Relaxed structures from a DFT study of gaseous Si(CH2SiMe3)Cl3; name: trichloro(trimethylsilylmethyl)silane

They can include metastable forms and fragments. An ion may have rearranged or come apart. Learned potentials proposed many of the starting structures.

The neutral form of Si(CH2SiMe3)Cl3 (4 C, 3 Cl, 11 H and 2 Si atoms, singlet), relaxed in ωB97X-D3(BJ):
20
pbc="F F F"
Si 2.513 -0.261 0.547
C -1.04 1.665 0.686
Si -0.571 0.076 -0.179
C -1.578 -0.107 -1.747
C -0.878 -1.389 0.939
C 1.248 0.173 -0.696
H -2.107 1.652 0.958
H -0.871 2.537 0.033
H -0.457 1.812 1.607
H -1.395 0.731 -2.438
H -2.656 -0.129 -1.52
H -1.327 -1.042 -2.273
H -0.586 -2.335 0.457
H -1.951 -1.45 1.186
H -0.32 -1.306 1.885
H 1.453 1.201 -1.042
H 1.416 -0.498 -1.556
Cl 2.584 -2.277 0.837
Cl 4.375 0.336 -0.038
Cl 2.148 0.612 2.355

The cation of Si(CH2SiMe3)Cl3 (4 C, 3 Cl, 11 H and 2 Si atoms, charge +1, doublet), relaxed in ωB97X-D3(BJ):
20
pbc="F F F"
Si -2.019 -1.675 -0.417
C 0.555 2.137 0.968
Si 0.364 0.131 -0.064
C 1.204 -0.882 1.218
C 1.283 0.572 -1.594
C -1.474 0.088 -0.136
H 1.65 2.186 0.963
H 0.011 2.757 0.247
H 0.06 1.904 1.918
H 1.248 -1.921 0.849
H 2.236 -0.543 1.391
H 0.651 -0.889 2.169
H 0.777 1.362 -2.167
H 1.338 -0.327 -2.232
H 2.314 0.885 -1.369
H -1.836 0.706 -0.973
H -1.943 0.431 0.799
Cl -2.035 -2.644 1.351
Cl -3.805 -1.765 -1.321
Cl -0.581 -2.514 -1.602

The anion of Si(CH2SiMe3)Cl3 (4 C, 3 Cl, 11 H and 2 Si atoms, charge -1, doublet), relaxed in ωB97X-D3(BJ):
20
pbc="F F F"
Si 1.494 1.799 1.107
C -2.041 -0.577 0.463
Si -0.31 -0.373 -0.24
C -0.367 0.945 -1.573
C 0.198 -1.994 -1.059
C 0.891 0.022 1.138
H -2.34 0.352 0.975
H -2.776 -0.795 -0.33
H -2.075 -1.398 1.199
H -1.061 0.648 -2.378
H 0.632 1.105 -2.009
H -0.709 1.904 -1.153
H 1.208 -1.897 -1.49
H 0.222 -2.817 -0.324
H -0.497 -2.275 -1.868
H 0.396 -0.146 2.107
H 1.774 -0.632 1.069
Cl 2.651 2.024 2.872
Cl -0.482 2.679 1.871
Cl 3.192 1.425 -0.376

The neutral form of Si(CH2SiMe3)Cl2 (4 C, 2 Cl, 11 H and 2 Si atoms, doublet), relaxed in ωB97X-D3(BJ):
19
pbc="F F F"
Si 1.195 -0.575 -2.496
C -2.025 0.205 0.851
Si -0.246 -0.012 0.305
C 0.605 1.65 0.276
C 0.63 -1.175 1.477
C -0.293 -0.799 -1.421
H -2.561 -0.758 0.854
H -2.074 0.622 1.87
H -2.566 0.891 0.18
H 0.112 2.345 -0.422
H 1.661 1.565 -0.022
H 0.572 2.099 1.282
H 1.677 -1.333 1.183
H 0.622 -0.761 2.499
H 0.13 -2.156 1.509
H -0.477 -1.879 -1.296
H -1.145 -0.384 -1.986
Cl 2.936 -0.904 -1.439
Cl 1.247 1.359 -3.203

The cation of Si(CH2SiMe3)Cl2 (4 C, 2 Cl, 11 H and 2 Si atoms, charge +1, singlet), relaxed in ωB97X-D3(BJ):
19
pbc="F F F"
Si 1.81 0.578 1.54
C -1.096 0.83 1.019
Si -0.328 -0.195 -0.356
C -1.257 -1.764 -0.667
C -0.019 0.839 -1.863
C 1.433 -0.689 0.353
H -2.064 1.236 0.682
H -1.29 0.241 1.929
H -0.507 1.727 1.3
H -0.737 -2.392 -1.408
H -2.257 -1.533 -1.066
H -1.389 -2.351 0.255
H 0.589 1.73 -1.639
H 0.496 0.26 -2.646
H -0.976 1.188 -2.283
H 2.162 -0.715 -0.471
H 1.362 -1.669 0.852
Cl 1.539 0.353 3.474
Cl 2.53 2.326 0.995

The anion of Si(CH2SiMe3)Cl2 (4 C, 2 Cl, 11 H and 2 Si atoms, charge -1, singlet), relaxed in ωB97X-D3(BJ):
19
pbc="F F F"
Si 0.24 -2.332 1.57
C 0.09 1.84 0.634
Si -0.016 0.226 -0.323
C -0.952 0.591 -1.927
C 1.724 -0.288 -0.818
C -0.905 -1.083 0.654
H 0.623 1.678 1.583
H 0.623 2.613 0.053
H -0.918 2.221 0.869
H -1.014 -0.313 -2.556
H -0.455 1.381 -2.515
H -1.982 0.92 -1.712
H 2.341 -0.462 0.078
H 1.711 -1.225 -1.397
H 2.203 0.495 -1.431
H -1.586 -0.602 1.376
H -1.523 -1.695 -0.028
Cl 1.113 -0.834 2.964
Cl -1.319 -3.132 2.926
